Relaxed structures from a DFT study of Si at the coincidence interface of Rh(111) with two sheets of graphene

They can include metastable forms and reference structures, such as a clean host or a free molecule. Learned potentials proposed many of the starting structures, and made any amorphous part.

A slab (C64Rh91Si), relaxed in r2SCAN+rVV10 with the first 45 atoms held:
156
Lattice="9.3746 2.3196 0 -6.6962 6.9589 0 0 0 32.23" pbc="T T F"
C -3.356 3.497 9.67
C 5.347 3.485 9.67
C 4 3.873 9.671
C 6.356 4.457 9.671
C 3.663 5.233 9.67
C 4.673 6.205 9.671
C 5.68 2.144 9.925
C 3.005 2.914 9.928
C 7.684 4.075 9.928
C -2.361 4.456 9.925
C 2.336 5.615 9.925
C 4.34 7.546 9.928
C 4.676 1.186 10.109
C 3.344 1.572 10.128
C 7.012 1.767 10.12
C -0.698 2.72 10.128
C 8.012 2.727 10.109
C 1.674 3.304 10.109
C -1.03 4.066 10.109
C 1.343 4.65 10.12
C -2.7 5.798 10.12
C -4.032 6.185 10.109
C 2.008 6.963 10.109
C 3.008 7.923 10.128
C 2.346 0.584 10.385
C 0.992 0.979 10.434
C 0.657 2.349 10.385
C 9.347 2.323 10.385
C -0.012 5.023 10.369
C -0.347 6.391 10.406
C -1.7 6.785 10.369
C 0.67 7.366 10.369
Rh 0.968 2.531 12.643
Rh 9.034 2.502 12.643
Rh -0.329 4.842 12.638
Rh -4.348 7.182 12.643
Rh -1.699 7.15 12.638
Rh 0.985 7.182 12.638
Rh -1.703 2.513 12.715
Rh 3.668 2.546 12.715
Rh 6.334 2.536 12.712
Rh -3.027 4.827 12.712
Rh 5.01 4.845 12.739
Rh 2.348 4.853 12.712
Rh 3.69 7.157 12.715
Si 5.53 4.677 4.347
C 4.8 4.896 6.246
C 6.202 4.493 6.274
C 6.51 3.129 6.532
C -2.186 3.163 6.532
C 3.808 3.907 6.498
C 4.488 6.263 6.49
C 5.504 2.175 6.612
C 4.15 2.566 6.604
C 2.485 4.303 6.647
C -2.528 4.506 6.609
C -3.882 4.896 6.595
C 3.158 6.634 6.641
C -0.529 1.41 6.729
C 3.153 1.606 6.749
C -0.864 2.768 6.697
C 7.838 2.758 6.697
C -1.531 5.466 6.749
C 2.15 5.662 6.669
C -4.214 6.24 6.743
C 0.803 1.025 6.808
C 1.813 1.991 6.79
C 1.482 3.34 6.768
C 0.141 3.732 6.779
C -0.19 5.081 6.78
C 0.819 6.046 6.772
C -5.553 6.628 6.785
C -1.869 6.822 6.774
C -3.205 7.208 6.774
C 0.479 7.401 6.78
C -0.86 7.79 6.752
C 2.822 7.983 6.763
C 1.479 8.366 6.777
Rh 5.012 1.739 14.85
Rh -1.675 4.08 14.85
Rh 0.987 4.06 14.84
Rh -3.033 6.403 14.84
Rh -0.346 6.392 14.841
Rh 2.319 6.397 14.85
Rh 1.006 8.713 14.84
Rh -0.337 1.749 14.86
Rh 2.325 1.746 14.859
Rh 3.661 4.064 14.859
Rh 6.361 4.068 14.859
Rh -5.705 6.401 14.859
Rh 5.008 6.404 14.859
Rh 0.992 0.98 17.024
Rh 3.676 0.979 17.02
Rh -3.028 3.3 17.02
Rh -0.35 3.305 17.02
Rh 2.332 3.3 17.023
Rh 5.011 3.301 17.021
Rh 7.687 3.3 17.023
Rh -4.365 5.618 17.023
Rh -1.687 5.619 17.014
Rh 0.992 5.618 17.014
Rh 3.671 5.617 17.02
Rh -0.347 7.939 17.014
Rh 2.327 7.934 17.02
Rh -1.684 2.524 19.218
Rh 0.991 2.525 19.221
Rh 3.668 2.526 19.218
Rh 6.352 2.523 19.214
Rh 9.031 2.527 19.22
Rh -0.348 4.845 19.213
Rh 2.328 4.846 19.214
Rh 5.01 4.846 19.211
Rh -3.023 4.85 19.214
Rh -4.365 7.168 19.221
Rh -1.686 7.167 19.213
Rh 0.994 7.165 19.213
Rh 3.672 7.169 19.218
Rh -0.347 1.754 21.417
Rh 2.334 1.755 21.417
Rh 5.012 1.754 21.412
Rh -1.685 4.073 21.412
Rh 0.994 4.075 21.413
Rh 3.673 4.074 21.412
Rh 6.35 4.073 21.412
Rh -5.702 6.392 21.417
Rh -3.022 6.392 21.413
Rh -0.346 6.393 21.411
Rh 2.333 6.393 21.412
Rh 5.012 6.392 21.412
Rh 0.993 8.712 21.413
Rh 0.994 0.981 23.585
Rh 3.673 0.981 23.584
Rh -3.024 3.3 23.583
Rh -0.346 3.302 23.584
Rh 2.333 3.301 23.585
Rh 5.011 3.3 23.583
Rh 7.689 3.3 23.585
Rh -4.363 5.62 23.585
Rh -1.684 5.62 23.585
Rh 0.993 5.621 23.585
Rh 3.672 5.621 23.583
Rh -0.346 7.939 23.585
Rh 2.332 7.939 23.584
Rh -1.687 2.528 25.733
Rh 0.993 2.529 25.733
Rh 3.671 2.529 25.733
Rh 6.348 2.529 25.733
Rh 9.028 2.529 25.733
Rh -3.025 4.848 25.733
Rh -0.347 4.848 25.734
Rh 2.332 4.849 25.733
Rh 5.01 4.848 25.733
Rh -4.365 7.168 25.733
Rh -1.687 7.168 25.734
Rh 0.993 7.168 25.734
Rh 3.672 7.168 25.733

A slab (C64Rh91), relaxed in r2SCAN+rVV10 with the first 45 atoms held:
155
Lattice="9.3746 2.3196 0 -6.6962 6.9589 0 0 0 32.23" pbc="T T F"
C -3.356 3.497 9.67
C 5.347 3.485 9.67
C 4 3.873 9.671
C 6.356 4.457 9.671
C 3.663 5.233 9.67
C 4.673 6.205 9.671
C 5.68 2.144 9.925
C 3.005 2.914 9.928
C 7.684 4.075 9.928
C -2.361 4.456 9.925
C 2.336 5.615 9.925
C 4.34 7.546 9.928
C 4.676 1.186 10.109
C 3.344 1.572 10.128
C 7.012 1.767 10.12
C -0.698 2.72 10.128
C 8.012 2.727 10.109
C 1.674 3.304 10.109
C -1.03 4.066 10.109
C 1.343 4.65 10.12
C -2.7 5.798 10.12
C -4.032 6.185 10.109
C 2.008 6.963 10.109
C 3.008 7.923 10.128
C 2.346 0.584 10.385
C 0.992 0.979 10.434
C 0.657 2.349 10.385
C 9.347 2.323 10.385
C -0.012 5.023 10.369
C -0.347 6.391 10.406
C -1.7 6.785 10.369
C 0.67 7.366 10.369
Rh 0.968 2.531 12.643
Rh 9.034 2.502 12.643
Rh -0.329 4.842 12.638
Rh -4.348 7.182 12.643
Rh -1.699 7.15 12.638
Rh 0.985 7.182 12.638
Rh -1.703 2.513 12.715
Rh 3.668 2.546 12.715
Rh 6.334 2.536 12.712
Rh -3.027 4.827 12.712
Rh 5.01 4.845 12.739
Rh 2.348 4.853 12.712
Rh 3.69 7.157 12.715
C 4.029 4 6.527
C 6.374 4.58 6.531
C 5.034 4.967 6.501
C 4.699 6.32 6.542
C 3.36 1.681 6.647
C 5.703 2.26 6.59
C 4.364 2.646 6.573
C 8.046 2.841 6.648
C -1.997 3.226 6.59
C 6.708 3.226 6.575
C 2.69 4.386 6.583
C -2.332 4.58 6.614
C -3.671 4.967 6.597
C 2.355 5.74 6.606
C 3.36 6.706 6.592
C 1.016 1.101 6.706
C -0.324 1.487 6.678
C 2.021 2.067 6.676
C -0.659 2.84 6.657
C 1.686 3.421 6.652
C 0.346 3.807 6.677
C 0.012 5.16 6.682
C -1.328 5.546 6.675
C 1.017 6.126 6.669
C -4.006 6.319 6.662
C -5.345 6.706 6.685
C -1.663 6.9 6.677
C -3.002 7.286 6.673
C 0.681 7.48 6.673
C -0.658 7.867 6.659
C 3.025 8.059 6.66
C 1.686 8.446 6.67
Rh 5.012 1.739 14.85
Rh -1.675 4.08 14.85
Rh 0.987 4.06 14.84
Rh -3.033 6.403 14.84
Rh -0.346 6.392 14.841
Rh 2.319 6.397 14.85
Rh 1.006 8.713 14.84
Rh -0.337 1.749 14.86
Rh 2.325 1.747 14.859
Rh 3.661 4.064 14.859
Rh 6.361 4.068 14.859
Rh -5.705 6.401 14.859
Rh 5.008 6.404 14.859
Rh 0.992 0.98 17.024
Rh 3.676 0.979 17.02
Rh -3.028 3.3 17.02
Rh -0.35 3.305 17.02
Rh 2.332 3.3 17.024
Rh 5.011 3.301 17.021
Rh 7.687 3.3 17.023
Rh -4.365 5.618 17.023
Rh -1.687 5.619 17.014
Rh 0.992 5.618 17.014
Rh 3.671 5.617 17.02
Rh -0.347 7.939 17.014
Rh 2.327 7.934 17.02
Rh -1.684 2.524 19.218
Rh 0.991 2.525 19.221
Rh 3.668 2.526 19.218
Rh 6.352 2.523 19.214
Rh 9.031 2.527 19.221
Rh -0.348 4.845 19.213
Rh 2.328 4.846 19.214
Rh 5.01 4.846 19.211
Rh -3.023 4.85 19.214
Rh -4.365 7.168 19.221
Rh -1.686 7.167 19.213
Rh 0.994 7.165 19.213
Rh 3.673 7.169 19.218
Rh -0.347 1.754 21.417
Rh 2.334 1.755 21.417
Rh 5.012 1.754 21.412
Rh -1.685 4.073 21.412
Rh 0.994 4.075 21.413
Rh 3.673 4.074 21.412
Rh 6.35 4.073 21.412
Rh -5.702 6.392 21.417
Rh -3.022 6.392 21.413
Rh -0.345 6.393 21.411
Rh 2.333 6.393 21.412
Rh 5.012 6.392 21.412
Rh 0.993 8.712 21.413
Rh 0.994 0.981 23.585
Rh 3.673 0.981 23.584
Rh -3.024 3.301 23.583
Rh -0.346 3.302 23.585
Rh 2.333 3.301 23.585
Rh 5.011 3.3 23.583
Rh 7.689 3.3 23.585
Rh -4.362 5.62 23.585
Rh -1.684 5.62 23.585
Rh 0.993 5.621 23.586
Rh 3.672 5.621 23.583
Rh -0.346 7.939 23.585
Rh 2.332 7.939 23.584
Rh -1.686 2.528 25.733
Rh 0.993 2.529 25.733
Rh 3.671 2.529 25.733
Rh 6.349 2.529 25.733
Rh 9.028 2.529 25.733
Rh -3.025 4.848 25.733
Rh -0.347 4.848 25.734
Rh 2.332 4.849 25.733
Rh 5.01 4.848 25.733
Rh -4.365 7.168 25.733
Rh -1.687 7.168 25.734
Rh 0.993 7.168 25.734
Rh 3.672 7.168 25.733

A slab (C64Rh91Si), relaxed in r2SCAN+rVV10 with the first 45 atoms held:
156
Lattice="9.3746 2.3196 0 -6.6962 6.9589 0 0 0 32.23" pbc="T T F"
C -3.356 3.497 9.67
C 5.347 3.485 9.67
C 4 3.873 9.671
C 6.356 4.457 9.671
C 3.663 5.233 9.67
C 4.673 6.205 9.671
C 5.68 2.144 9.925
C 3.005 2.914 9.928
C 7.684 4.075 9.928
C -2.361 4.456 9.925
C 2.336 5.615 9.925
C 4.34 7.546 9.928
C 4.676 1.186 10.109
C 3.344 1.572 10.128
C 7.012 1.767 10.12
C -0.698 2.72 10.128
C 8.012 2.727 10.109
C 1.674 3.304 10.109
C -1.03 4.066 10.109
C 1.343 4.65 10.12
C -2.7 5.798 10.12
C -4.032 6.185 10.109
C 2.008 6.963 10.109
C 3.008 7.923 10.128
C 2.346 0.584 10.385
C 0.992 0.979 10.434
C 0.657 2.349 10.385
C 9.347 2.323 10.385
C -0.012 5.023 10.369
C -0.347 6.391 10.406
C -1.7 6.785 10.369
C 0.67 7.366 10.369
Rh 0.968 2.531 12.643
Rh 9.034 2.502 12.643
Rh -0.329 4.842 12.638
Rh -4.348 7.182 12.643
Rh -1.699 7.15 12.638
Rh 0.985 7.182 12.638
Rh -1.703 2.513 12.715
Rh 3.668 2.546 12.715
Rh 6.334 2.536 12.712
Rh -3.027 4.827 12.712
Rh 5.01 4.845 12.739
Rh 2.348 4.853 12.712
Rh 3.69 7.157 12.715
Si 3.258 4.697 4.365
C 3.874 5.225 6.247
C 2.839 4.207 6.317
C 5.225 4.807 6.419
C -3.161 3.455 6.545
C 5.548 3.459 6.533
C 3.526 6.574 6.536
C 4.535 2.482 6.606
C 3.2 2.857 6.563
C 1.505 4.623 6.565
C -3.498 4.813 6.615
C -4.844 5.203 6.648
C -1.489 1.721 6.694
C 2.198 1.911 6.726
C 0.853 2.3 6.726
C -1.825 3.07 6.659
C 6.88 3.075 6.67
C 0.515 3.656 6.688
C -0.824 4.041 6.723
C -1.158 5.389 6.749
C -2.501 5.772 6.733
C 1.182 5.97 6.665
C 2.196 6.947 6.671
C -1.828 8.098 6.747
C -0.148 1.338 6.771
C -0.151 6.355 6.773
C -5.176 6.552 6.782
C -6.511 6.941 6.798
C -2.832 7.129 6.776
C -4.166 7.516 6.791
C -0.484 7.713 6.779
C 1.861 8.293 6.778
C 0.516 8.679 6.764
Rh 5.012 1.739 14.85
Rh -1.675 4.08 14.85
Rh 0.987 4.06 14.84
Rh -3.033 6.402 14.84
Rh -0.346 6.392 14.841
Rh 2.319 6.397 14.849
Rh 1.006 8.713 14.84
Rh -0.337 1.749 14.86
Rh 2.325 1.746 14.86
Rh 3.661 4.064 14.859
Rh 6.362 4.068 14.859
Rh -5.705 6.401 14.86
Rh 5.008 6.404 14.859
Rh 0.992 0.98 17.025
Rh 3.676 0.979 17.02
Rh -3.028 3.3 17.02
Rh -0.35 3.305 17.02
Rh 2.332 3.3 17.023
Rh 5.011 3.301 17.02
Rh 7.687 3.3 17.023
Rh -4.365 5.617 17.023
Rh -1.687 5.619 17.014
Rh 0.992 5.618 17.014
Rh 3.671 5.617 17.02
Rh -0.347 7.939 17.014
Rh 2.327 7.934 17.02
Rh -1.684 2.524 19.218
Rh 0.991 2.525 19.221
Rh 3.668 2.526 19.218
Rh 6.352 2.523 19.214
Rh 9.031 2.527 19.22
Rh -0.348 4.845 19.213
Rh 2.328 4.846 19.214
Rh 5.01 4.846 19.211
Rh -3.023 4.85 19.214
Rh -4.365 7.168 19.221
Rh -1.686 7.167 19.213
Rh 0.994 7.165 19.213
Rh 3.672 7.169 19.218
Rh -0.347 1.754 21.417
Rh 2.334 1.755 21.417
Rh 5.012 1.754 21.412
Rh -1.685 4.073 21.412
Rh 0.994 4.075 21.412
Rh 3.673 4.074 21.412
Rh 6.35 4.073 21.412
Rh -5.702 6.392 21.417
Rh -3.022 6.392 21.412
Rh -0.346 6.393 21.411
Rh 2.333 6.393 21.412
Rh 5.012 6.392 21.412
Rh 0.993 8.712 21.413
Rh 0.994 0.981 23.585
Rh 3.673 0.981 23.584
Rh -3.024 3.3 23.583
Rh -0.346 3.302 23.584
Rh 2.333 3.301 23.585
Rh 5.011 3.3 23.583
Rh 7.689 3.3 23.585
Rh -4.363 5.62 23.585
Rh -1.684 5.62 23.585
Rh 0.993 5.621 23.585
Rh 3.672 5.621 23.583
Rh -0.346 7.939 23.585
Rh 2.332 7.939 23.584
Rh -1.687 2.528 25.733
Rh 0.993 2.529 25.733
Rh 3.671 2.529 25.733
Rh 6.348 2.529 25.733
Rh 9.028 2.529 25.733
Rh -3.025 4.847 25.733
Rh -0.347 4.848 25.734
Rh 2.332 4.849 25.733
Rh 5.01 4.848 25.732
Rh -4.365 7.168 25.733
Rh -1.687 7.168 25.734
Rh 0.993 7.168 25.734
Rh 3.672 7.168 25.733

A slab (C64Rh91Si), relaxed in r2SCAN+rVV10 with the first 45 atoms held:
156
Lattice="9.3746 2.3196 0 -6.6962 6.9589 0 0 0 32.23" pbc="T T F"
C -3.356 3.497 9.67
C 5.347 3.485 9.67
C 4 3.873 9.671
C 6.356 4.457 9.671
C 3.663 5.233 9.67
C 4.673 6.205 9.671
C 5.68 2.144 9.925
C 3.005 2.914 9.928
C 7.684 4.075 9.928
C -2.361 4.456 9.925
C 2.336 5.615 9.925
C 4.34 7.546 9.928
C 4.676 1.186 10.109
C 3.344 1.572 10.128
C 7.012 1.767 10.12
C -0.698 2.72 10.128
C 8.012 2.727 10.109
C 1.674 3.304 10.109
C -1.03 4.066 10.109
C 1.343 4.65 10.12
C -2.7 5.798 10.12
C -4.032 6.185 10.109
C 2.008 6.963 10.109
C 3.008 7.923 10.128
C 2.346 0.584 10.385
C 0.992 0.979 10.434
C 0.657 2.349 10.385
C 9.347 2.323 10.385
C -0.012 5.023 10.369
C -0.347 6.391 10.406
C -1.7 6.785 10.369
C 0.67 7.366 10.369
Rh 0.968 2.531 12.643
Rh 9.034 2.502 12.643
Rh -0.329 4.842 12.638
Rh -4.348 7.182 12.643
Rh -1.699 7.15 12.638
Rh 0.985 7.182 12.638
Rh -1.703 2.513 12.715
Rh 3.668 2.546 12.715
Rh 6.334 2.536 12.712
Rh -3.027 4.827 12.712
Rh 5.01 4.845 12.739
Rh 2.348 4.853 12.712
Rh 3.69 7.157 12.715
Si 2.406 2.589 4.417
C 3.015 3.172 6.329
C 1.989 2.175 6.431
C 4.365 2.765 6.475
C 5.358 3.737 6.499
C 2.666 4.534 6.51
C 5.018 5.095 6.491
C 3.674 5.486 6.542
C 2.343 0.823 6.62
C 4.689 1.423 6.641
C -1.682 2.003 6.628
C 0.648 2.585 6.579
C -2.016 3.353 6.619
C 6.692 3.351 6.61
C -3.356 3.737 6.575
C -0.006 0.262 6.706
C -0.346 1.616 6.658
C 7.027 2.005 6.708
C 0.323 3.936 6.656
C -1.011 4.318 6.704
C 1.337 4.909 6.664
C -3.689 5.09 6.659
C -5.024 5.476 6.688
C -2.686 6.058 6.732
C -5.359 6.828 6.706
C 3.341 6.834 6.667
C 2.007 7.222 6.747
C -3.017 7.405 6.685
C -0.675 7.997 6.742
C 1.672 8.578 6.747
C -1.343 5.674 6.767
C 1.003 6.254 6.767
C -0.342 6.64 6.801
Rh 5.012 1.739 14.85
Rh -1.675 4.08 14.85
Rh 0.987 4.059 14.84
Rh -3.033 6.402 14.84
Rh -0.346 6.392 14.841
Rh 2.319 6.397 14.85
Rh 1.006 8.713 14.84
Rh -0.337 1.749 14.86
Rh 2.325 1.746 14.86
Rh 3.661 4.064 14.859
Rh 6.361 4.068 14.859
Rh -5.705 6.401 14.86
Rh 5.008 6.404 14.859
Rh 0.992 0.98 17.025
Rh 3.676 0.979 17.02
Rh -3.028 3.3 17.02
Rh -0.35 3.305 17.02
Rh 2.332 3.3 17.023
Rh 5.011 3.301 17.021
Rh 7.687 3.3 17.023
Rh -4.365 5.617 17.023
Rh -1.687 5.619 17.014
Rh 0.992 5.618 17.014
Rh 3.671 5.617 17.02
Rh -0.347 7.939 17.014
Rh 2.327 7.934 17.02
Rh -1.684 2.524 19.218
Rh 0.991 2.525 19.221
Rh 3.668 2.526 19.218
Rh 6.352 2.523 19.214
Rh 9.031 2.527 19.22
Rh -0.348 4.845 19.213
Rh 2.328 4.846 19.213
Rh 5.01 4.846 19.211
Rh -3.023 4.85 19.214
Rh -4.365 7.168 19.221
Rh -1.686 7.167 19.213
Rh 0.994 7.165 19.213
Rh 3.673 7.169 19.218
Rh -0.347 1.754 21.417
Rh 2.334 1.755 21.417
Rh 5.012 1.754 21.412
Rh -1.685 4.073 21.412
Rh 0.994 4.075 21.412
Rh 3.673 4.074 21.412
Rh 6.35 4.073 21.412
Rh -5.702 6.392 21.417
Rh -3.022 6.392 21.412
Rh -0.345 6.393 21.411
Rh 2.333 6.393 21.412
Rh 5.012 6.392 21.412
Rh 0.993 8.712 21.412
Rh 0.994 0.981 23.585
Rh 3.673 0.981 23.584
Rh -3.024 3.3 23.583
Rh -0.346 3.302 23.584
Rh 2.333 3.301 23.585
Rh 5.011 3.3 23.583
Rh 7.689 3.3 23.585
Rh -4.362 5.62 23.585
Rh -1.684 5.62 23.585
Rh 0.993 5.621 23.585
Rh 3.672 5.62 23.582
Rh -0.346 7.939 23.585
Rh 2.332 7.939 23.584
Rh -1.686 2.528 25.733
Rh 0.993 2.529 25.733
Rh 3.671 2.529 25.733
Rh 6.349 2.529 25.733
Rh 9.028 2.529 25.733
Rh -3.025 4.847 25.733
Rh -0.347 4.848 25.734
Rh 2.332 4.849 25.733
Rh 5.01 4.848 25.732
Rh -4.365 7.168 25.733
Rh -1.687 7.168 25.734
Rh 0.993 7.168 25.734
Rh 3.672 7.168 25.733

A slab (C64Rh91Si), relaxed in r2SCAN+rVV10 with the first 45 atoms held:
156
Lattice="9.3746 2.3196 0 -6.6962 6.9589 0 0 0 32.23" pbc="T T F"
C -3.356 3.497 9.67
C 5.347 3.485 9.67
C 4 3.873 9.671
C 6.356 4.457 9.671
C 3.663 5.233 9.67
C 4.673 6.205 9.671
C 5.68 2.144 9.925
C 3.005 2.914 9.928
C 7.684 4.075 9.928
C -2.361 4.456 9.925
C 2.336 5.615 9.925
C 4.34 7.546 9.928
C 4.676 1.186 10.109
C 3.344 1.572 10.128
C 7.012 1.767 10.12
C -0.698 2.72 10.128
C 8.012 2.727 10.109
C 1.674 3.304 10.109
C -1.03 4.066 10.109
C 1.343 4.65 10.12
C -2.7 5.798 10.12
C -4.032 6.185 10.109
C 2.008 6.963 10.109
C 3.008 7.923 10.128
C 2.346 0.584 10.385
C 0.992 0.979 10.434
C 0.657 2.349 10.385
C 9.347 2.323 10.385
C -0.012 5.023 10.369
C -0.347 6.391 10.406
C -1.7 6.785 10.369
C 0.67 7.366 10.369
Rh 0.968 2.531 12.643
Rh 9.034 2.502 12.643
Rh -0.329 4.842 12.638
Rh -4.348 7.182 12.643
Rh -1.699 7.15 12.638
Rh 0.985 7.182 12.638
Rh -1.703 2.513 12.715
Rh 3.668 2.546 12.715
Rh 6.334 2.536 12.712
Rh -3.027 4.827 12.712
Rh 5.01 4.845 12.739
Rh 2.348 4.853 12.712
Rh 3.69 7.157 12.715
Si 1.255 5.217 4.416
C 1.089 5.97 6.341
C 1.412 4.565 6.375
C 2.775 4.2 6.454
C 5.105 4.784 6.529
C 3.772 5.173 6.483
C -0.268 6.337 6.538
C 4.438 2.467 6.595
C 3.1 2.851 6.576
C 6.78 3.04 6.629
C -3.267 3.435 6.602
C 5.441 3.43 6.553
C 0.402 3.612 6.625
C -1.261 5.369 6.624
C 3.437 6.536 6.588
C 2.108 6.927 6.575
C -0.591 7.684 6.616
C 0.417 8.652 6.641
C -1.592 1.689 6.694
C 2.093 1.888 6.697
C 0.746 2.273 6.737
C -1.928 3.042 6.663
C -0.929 4.004 6.661
C -3.598 4.784 6.663
C -4.939 5.176 6.69
C -2.595 5.755 6.692
C -2.931 7.109 6.709
C -1.929 8.072 6.661
C 1.763 8.264 6.699
C -0.257 1.306 6.781
C -5.274 6.528 6.774
C -6.611 6.911 6.788
C -4.27 7.499 6.752
Rh 5.012 1.739 14.85
Rh -1.675 4.08 14.85
Rh 0.987 4.06 14.84
Rh -3.033 6.403 14.84
Rh -0.346 6.392 14.84
Rh 2.319 6.397 14.849
Rh 1.006 8.713 14.84
Rh -0.337 1.749 14.86
Rh 2.325 1.746 14.859
Rh 3.661 4.064 14.859
Rh 6.362 4.068 14.859
Rh -5.705 6.401 14.86
Rh 5.008 6.404 14.859
Rh 0.992 0.98 17.025
Rh 3.676 0.979 17.02
Rh -3.028 3.3 17.02
Rh -0.35 3.305 17.02
Rh 2.332 3.3 17.023
Rh 5.011 3.301 17.02
Rh 7.687 3.3 17.023
Rh -4.365 5.617 17.023
Rh -1.687 5.619 17.014
Rh 0.992 5.618 17.014
Rh 3.671 5.617 17.02
Rh -0.347 7.939 17.014
Rh 2.327 7.934 17.02
Rh -1.684 2.524 19.218
Rh 0.991 2.525 19.221
Rh 3.668 2.526 19.218
Rh 6.352 2.523 19.214
Rh 9.031 2.527 19.22
Rh -0.348 4.845 19.213
Rh 2.328 4.846 19.213
Rh 5.01 4.846 19.211
Rh -3.023 4.85 19.214
Rh -4.365 7.168 19.221
Rh -1.686 7.167 19.213
Rh 0.994 7.165 19.213
Rh 3.672 7.169 19.218
Rh -0.347 1.754 21.417
Rh 2.334 1.755 21.417
Rh 5.012 1.754 21.412
Rh -1.685 4.073 21.412
Rh 0.993 4.075 21.412
Rh 3.673 4.074 21.412
Rh 6.35 4.073 21.412
Rh -5.702 6.392 21.417
Rh -3.022 6.392 21.412
Rh -0.346 6.393 21.411
Rh 2.333 6.393 21.412
Rh 5.012 6.392 21.412
Rh 0.993 8.711 21.413
Rh 0.994 0.981 23.585
Rh 3.673 0.981 23.584
Rh -3.024 3.3 23.583
Rh -0.346 3.302 23.584
Rh 2.333 3.301 23.585
Rh 5.011 3.3 23.583
Rh 7.689 3.3 23.585
Rh -4.363 5.62 23.585
Rh -1.684 5.62 23.585
Rh 0.993 5.621 23.585
Rh 3.672 5.621 23.582
Rh -0.346 7.939 23.585
Rh 2.332 7.939 23.584
Rh -1.687 2.528 25.733
Rh 0.993 2.529 25.733
Rh 3.671 2.529 25.733
Rh 6.348 2.529 25.733
Rh 9.028 2.529 25.733
Rh -3.025 4.847 25.733
Rh -0.347 4.848 25.734
Rh 2.332 4.849 25.733
Rh 5.01 4.848 25.732
Rh -4.365 7.168 25.733
Rh -1.687 7.168 25.734
Rh 0.993 7.168 25.734
Rh 3.672 7.168 25.733

A slab (C64Rh91), relaxed in r2SCAN+rVV10 with the first 45 atoms held:
155
Lattice="9.3746 2.3196 0 -6.6962 6.9589 0 0 0 32.23" pbc="T T F"
C -3.356 3.497 9.67
C 5.347 3.485 9.67
C 4 3.873 9.671
C 6.356 4.457 9.671
C 3.663 5.233 9.67
C 4.673 6.205 9.671
C 5.68 2.144 9.925
C 3.005 2.914 9.928
C 7.684 4.075 9.928
C -2.361 4.456 9.925
C 2.336 5.615 9.925
C 4.34 7.546 9.928
C 4.676 1.186 10.109
C 3.344 1.572 10.128
C 7.012 1.767 10.12
C -0.698 2.72 10.128
C 8.012 2.727 10.109
C 1.674 3.304 10.109
C -1.03 4.066 10.109
C 1.343 4.65 10.12
C -2.7 5.798 10.12
C -4.032 6.185 10.109
C 2.008 6.963 10.109
C 3.008 7.923 10.128
C 2.346 0.584 10.385
C 0.992 0.979 10.434
C 0.657 2.349 10.385
C 9.347 2.323 10.385
C -0.012 5.023 10.369
C -0.347 6.391 10.406
C -1.7 6.785 10.369
C 0.67 7.366 10.369
Rh 0.968 2.531 12.643
Rh 9.034 2.502 12.643
Rh -0.329 4.842 12.638
Rh -4.348 7.182 12.643
Rh -1.699 7.15 12.638
Rh 0.985 7.182 12.638
Rh -1.703 2.513 12.715
Rh 3.668 2.546 12.715
Rh 6.334 2.536 12.712
Rh -3.027 4.827 12.712
Rh 5.01 4.845 12.739
Rh 2.348 4.853 12.712
Rh 3.69 7.157 12.715
C 5.308 3.406 6.539
C 4.973 4.76 6.503
C 3.633 5.146 6.535
C 5.978 5.727 6.53
C 4.304 2.44 6.594
C 2.965 2.827 6.613
C -2.057 3.02 6.582
C 6.647 3.02 6.587
C 7.652 3.986 6.603
C 2.629 4.18 6.592
C -3.732 4.76 6.58
C 3.299 6.5 6.582
C 4.304 7.466 6.599
C -0.384 1.281 6.668
C 1.961 1.861 6.675
C 0.621 2.247 6.681
C 0.286 3.6 6.675
C -1.054 3.986 6.651
C 1.291 4.566 6.658
C -1.389 5.339 6.675
C -2.728 5.725 6.651
C 0.956 5.92 6.679
C -0.384 6.306 6.705
C -5.406 6.499 6.666
C 1.961 6.886 6.653
C -3.062 7.079 6.675
C -4.401 7.466 6.681
C -0.719 7.66 6.681
C -2.058 8.046 6.66
C 1.625 8.239 6.672
C 0.286 8.626 6.656
C 2.63 9.205 6.677
Rh 5.012 1.739 14.85
Rh -1.674 4.081 14.85
Rh 0.987 4.06 14.84
Rh -3.033 6.403 14.84
Rh -0.346 6.392 14.841
Rh 2.319 6.397 14.849
Rh 1.006 8.713 14.84
Rh -0.337 1.749 14.86
Rh 2.325 1.746 14.86
Rh 3.661 4.064 14.859
Rh 6.362 4.068 14.859
Rh -5.705 6.401 14.86
Rh 5.008 6.404 14.859
Rh 0.993 0.98 17.024
Rh 3.677 0.979 17.02
Rh -3.028 3.3 17.02
Rh -0.349 3.305 17.02
Rh 2.332 3.3 17.023
Rh 5.012 3.301 17.02
Rh 7.687 3.3 17.023
Rh -4.364 5.618 17.023
Rh -1.687 5.619 17.014
Rh 0.992 5.618 17.014
Rh 3.671 5.617 17.02
Rh -0.346 7.939 17.014
Rh 2.328 7.934 17.02
Rh -1.684 2.524 19.218
Rh 0.992 2.525 19.221
Rh 3.668 2.526 19.218
Rh 6.353 2.523 19.214
Rh 9.031 2.527 19.22
Rh -0.347 4.845 19.213
Rh 2.328 4.846 19.213
Rh 5.011 4.846 19.211
Rh -3.023 4.85 19.213
Rh -4.365 7.168 19.221
Rh -1.686 7.167 19.213
Rh 0.995 7.165 19.213
Rh 3.673 7.169 19.218
Rh -0.346 1.754 21.417
Rh 2.334 1.755 21.417
Rh 5.012 1.754 21.412
Rh -1.684 4.073 21.412
Rh 0.994 4.075 21.412
Rh 3.673 4.074 21.412
Rh 6.35 4.073 21.412
Rh -5.701 6.392 21.417
Rh -3.022 6.392 21.412
Rh -0.345 6.393 21.411
Rh 2.334 6.393 21.412
Rh 5.013 6.392 21.412
Rh 0.993 8.712 21.412
Rh 0.994 0.981 23.585
Rh 3.674 0.981 23.584
Rh -3.023 3.301 23.583
Rh -0.345 3.302 23.584
Rh 2.333 3.301 23.585
Rh 5.012 3.3 23.583
Rh 7.69 3.3 23.585
Rh -4.362 5.62 23.585
Rh -1.683 5.62 23.585
Rh 0.994 5.621 23.585
Rh 3.673 5.621 23.582
Rh -0.345 7.939 23.585
Rh 2.333 7.94 23.584
Rh -1.686 2.528 25.733
Rh 0.993 2.529 25.733
Rh 3.671 2.529 25.733
Rh 6.349 2.529 25.733
Rh 9.028 2.529 25.733
Rh -3.024 4.848 25.733
Rh -0.347 4.848 25.734
Rh 2.333 4.849 25.733
Rh 5.011 4.848 25.732
Rh -4.364 7.168 25.733
Rh -1.686 7.168 25.734
Rh 0.994 7.168 25.734
Rh 3.672 7.168 25.733
